Relaxed point defects in Zr3ScMn2Al6 (P3m1)

Each is one defect in a periodic cell, named by the atoms that it adds and removes. Nearby atoms may have rearranged, and its site needn't be the most stable one. Unless it was free, the lattice is the bulk crystal's, which may come from another functional.

One Sc vacancy (Al24Mn8Sc3Zr12, net moment 1.7 μB), relaxed in r2SCAN:
47
Lattice="5.3369 0.003 -8.5325 0 -0.006 17.0651 0 -9.2457 -8.5292" pbc="T T T"
Al 4.009 -5.405 -10.615
Zr 2.667 -7.708 -9.039
Mn 0 -9.239 -8.497
Mn 2.658 -4.62 -8.491
Al 1.36 -8.486 -6.404
Al 3.99 -8.463 -6.395
Al 2.693 -6.181 -6.395
Al 4.023 -3.83 -6.416
Sc 2.66 -1.541 -4.779
Mn 2.714 -4.596 -4.247
Zr 2.599 -7.68 -3.757
Al 0 -7.699 -2.066
Al 1.328 -5.408 -2.083
Al 4.015 -5.414 -2.074
Al 2.663 -3.071 -2.09
Al 1.343 -0.775 -2.114
Al 3.988 -0.779 -2.111
Zr 2.67 -7.711 -0.506
Zr 0 -3.101 -0.537
Mn 2.679 -4.623 0.041
Zr 0 -6.143 0.547
Zr 2.674 -1.508 0.522
Al 1.347 -8.466 2.138
Al 3.977 -8.489 2.128
Al 2.644 -6.184 2.137
Al 1.314 -3.833 2.117
Al 4.003 -3.82 2.127
Al 0 -1.567 2.125
Sc 0 -6.182 3.766
Sc 2.677 -1.544 3.754
Mn 0 -9.247 4.285
Mn 2.623 -4.599 4.286
Mn 0 -0.045 4.279
Zr 2.738 -7.683 4.776
Zr 0 -3.13 4.795
Al 0 -7.697 6.446
Al 2.674 -3.074 6.443
Al 1.349 -0.782 6.421
Al 3.994 -0.778 6.418
Al 1.322 -5.417 6.459
Zr 0 -3.099 8.035
Mn 0 -0.023 8.561
Zr 2.663 -1.511 9.055
Zr 0 -6.166 9.211
Al 1.334 -3.823 10.66
Al 0 -1.564 10.679
Zr 0 -3.215 13.296

One Zr vacancy (Al24Mn8Sc4Zr11, net moment 0.7 μB), relaxed in r2SCAN:
47
Lattice="5.3369 0.003 -8.5325 0 -0.006 17.0651 0 -9.2457 -8.5292" pbc="T T T"
Al 4.01 -5.392 -10.67
Al 5.29 -7.688 -10.642
Zr 2.668 -7.706 -9.081
Zr 5.333 -3.085 -9.047
Al 1.344 -8.457 -6.471
Al 3.993 -8.457 -6.471
Al 2.668 -6.166 -6.477
Al 4.022 -3.839 -6.421
Sc 0.056 -6.197 -4.784
Sc 5.281 -6.197 -4.784
Sc 2.668 -1.54 -4.809
Mn 2.668 -4.563 -4.27
Mn 5.275 -0.019 -4.283
Al 1.3 -5.349 -2.109
Al 4.037 -5.349 -2.109
Al 2.668 -3.054 -2.103
Al 1.355 -0.784 -2.116
Al 3.982 -0.784 -2.116
Zr 2.668 -7.699 -0.674
Mn 2.668 -4.624 -0.002
Zr 0.003 -6.146 0.507
Zr 5.334 -6.146 0.507
Zr 2.668 -1.493 0.534
Al 1.347 -8.442 2.079
Al 3.99 -8.442 2.079
Al 2.668 -6.176 2.104
Al 1.322 -3.836 2.111
Al 4.015 -3.836 2.111
Al 0.004 -1.553 2.108
Al 5.333 -1.553 2.108
Sc 2.668 -1.481 3.755
Mn 2.668 -4.608 4.249
Zr 2.668 -7.73 4.749
Zr 0.002 -3.111 4.765
Zr 5.335 -3.111 4.765
Al 0.046 -7.694 6.423
Al 1.327 -5.398 6.395
Al 2.668 -3.068 6.399
Al 1.316 -0.821 6.41
Al 4.021 -0.821 6.41
Zr 0.004 -3.091 8.018
Mn 2.668 -4.595 8.527
Mn 0.016 -0.005 8.515
Mn 5.321 -0.005 8.515
Zr 2.668 -1.488 9.028
Al 1.315 -3.845 10.644
Mn 0.062 -0.025 12.782

One Mn vacancy (Al24Mn7Sc4Zr12, net moment 0.4 μB), relaxed in r2SCAN:
47
Lattice="5.3369 0.003 -8.5325 0 -0.006 17.0651 0 -9.2457 -8.5292" pbc="T T T"
Al 4.013 -5.407 -10.662
Zr 2.682 -7.73 -9.065
Mn 2.676 -4.626 -8.525
Al 1.348 -8.465 -6.374
Al 3.985 -8.467 -6.407
Al 2.664 -6.183 -6.411
Al 4.014 -3.825 -6.417
Sc 0 -6.135 -4.818
Sc 2.645 -1.561 -4.795
Mn 2.668 -4.624 -4.27
Zr 2.701 -7.686 -3.728
Al 0 -7.7 -2.138
Al 1.324 -5.41 -2.13
Al 4.013 -5.402 -2.117
Al 2.67 -3.068 -2.115
Al 1.346 -0.783 -2.117
Al 3.993 -0.777 -2.144
Zr 2.655 -7.733 -0.533
Zr 0 -3.096 -0.541
Mn 0 -9.236 -0.008
Mn 2.661 -4.629 0.008
Mn 0 0 0.049
Zr 0 -6.137 0.532
Zr 2.655 -1.512 0.536
Al 1.352 -8.47 2.126
Al 2.673 -6.186 2.121
Al 1.323 -3.828 2.115
Al 4.016 -3.839 2.106
Al 0 -1.557 2.141
Al 3.989 -8.468 2.158
Sc 0 -6.161 3.738
Sc 2.692 -1.564 3.738
Mn 0 -9.246 4.273
Mn 2.669 -4.627 4.262
Zr 2.636 -7.689 4.805
Zr 0 -3.137 4.791
Al 0 -7.701 6.434
Al 1.324 -5.405 6.416
Al 2.667 -3.071 6.418
Al 1.344 -0.78 6.389
Al 3.991 -0.786 6.416
Zr 0 -3.076 7.988
Zr 0 -6.155 9.062
Zr 2.682 -1.515 9.068
Al 1.321 -3.842 10.638
Al 0 -1.56 10.65
Zr 0 -3.127 13.305

One Al vacancy (Al23Mn8Sc4Zr12, net moment 0.6 μB), relaxed in r2SCAN:
47
Lattice="5.3369 0.003 -8.5325 0 -0.006 17.0651 0 -9.2457 -8.5292" pbc="T T T"
Sc 5.293 -6.154 -13.331
Al 4.012 -5.397 -10.651
Zr 2.668 -7.716 -9.064
Mn 0.01 -9.224 -8.511
Mn 5.327 -9.224 -8.511
Mn 2.668 -4.695 -8.469
Al 1.364 -8.347 -6.42
Al 3.973 -8.347 -6.42
Al 4.018 -3.856 -6.417
Sc 2.668 -1.532 -4.808
Mn 0.002 -9.222 -4.277
Mn 5.335 -9.222 -4.277
Mn 2.668 -4.638 -4.291
Zr 2.668 -7.73 -3.757
Zr 5.336 -3.114 -3.768
Al 0.003 -7.689 -2.116
Al 5.334 -7.689 -2.116
Al 1.326 -5.4 -2.142
Al 4.011 -5.4 -2.142
Al 2.668 -3.06 -2.118
Al 1.342 -0.771 -2.129
Al 3.995 -0.771 -2.129
Zr 2.668 -7.712 -0.53
Zr 0.002 -3.09 -0.529
Zr 5.335 -3.09 -0.529
Mn 2.668 -4.621 0.005
Zr 0.052 -6.125 0.504
Zr 5.285 -6.125 0.504
Zr 2.668 -1.482 0.519
Al 1.348 -8.451 2.113
Al 3.989 -8.451 2.113
Al 2.668 -6.169 2.128
Al 1.329 -3.814 2.113
Al 4.008 -3.814 2.113
Al 0.006 -1.541 2.119
Al 5.331 -1.541 2.119
Sc 0.044 -6.16 3.734
Sc 2.668 -1.52 3.73
Mn 2.668 -4.61 4.27
Zr 2.668 -7.732 4.777
Al 1.325 -5.403 6.414
Al 2.668 -3.071 6.444
Al 1.342 -0.775 6.405
Al 3.995 -0.775 6.405
Zr 2.668 -1.505 9.052
Al 1.319 -3.862 10.648
Zr 0.001 -3.12 13.297
